Monoclinic NaAuS3 from first principles

NaAuS3 was derived from KAuS3 (C2/c; itself a constructed crystal) by replacing K by Na.

Our DFT code relaxed the cell in HSE06, with our DFT code's soft PAW datasets, plane waves to 420 eV, Gaussian smearing of 0.02 eV. A copy was also relaxed with r2SCAN (our DFT code), the machine-learned potential PET-OMat-S and mBEEF (VASP).

Computing times, on virtual CPUs of a shared Intel Xeon server
Method | k-points | One run
HSE06 (our DFT code) | 4×4×4 | 3.3 min on 2 CPUs
r2SCAN (our DFT code) | 4×4×4 | 3 min on 1 CPU
mBEEF (VASP) | 4×4×4 | not given
HSEsol (our DFT code) | 3×3×3 | 2.6 min on 1 CPU
PET-OMat-S | n/a | under 1 s on 1 CPU
One run is the wall time to compute the 10-atom cell from scratch, at fixed geometry with those k-points, plus any analysis of its bands, orbitals and charges, which differs between methods. Semilocal runs correct the energies, forces and stresses of HSEsol (our DFT code) for a coarse k-mesh, and a single run's time leaves them out.

The formation energy's elemental references include the S8 molecule. mBEEF is a meta-GGA that was fitted to molecules, solids and adsorption together. mBEEF typically makes a semiconductor's gap 0.5 eV too narrow.

data_NaAuS3
_symmetry_space_group_name_H-M 'C2/c'
_symmetry_Int_Tables_number 15
_cell_length_a 6.594
_cell_length_b 11.17
_cell_length_c 7.158
_cell_angle_alpha 90
_cell_angle_beta 92.15
_cell_angle_gamma 90
loop_
_atom_site_label
_atom_site_fract_x
_atom_site_fract_y
_atom_site_fract_z
S1 0 0.1997 0.25
S2 0.1996 0.088 0.3997
Na1 0 0.125 0.75
Au1 0 0.5891 0.25

Property | HSE06 | r2SCAN | PET-OMat-S | mBEEF
Band gap (eV) | 2.46 | 1.67 | n/a | 2.10
Formation energy (eV/atom) | −0.396 | −0.444 | −0.367 | −0.452
Volume per atom (Å³) | 26.35 | 24.18 | 25.67 | 26.48
Harmonic-mean electron mass (m_e) | n/a | 0.538 | n/a | n/a
Harmonic-mean hole mass (m_e) | n/a | 1.12 | n/a | n/a
Highest TO phonon at Γ (cm⁻¹) | 473 | 434 | 425 | n/a

In HSE06 the gap is indirect.

At 0 K, HSE06 finds a vibration that is very soft or unstable.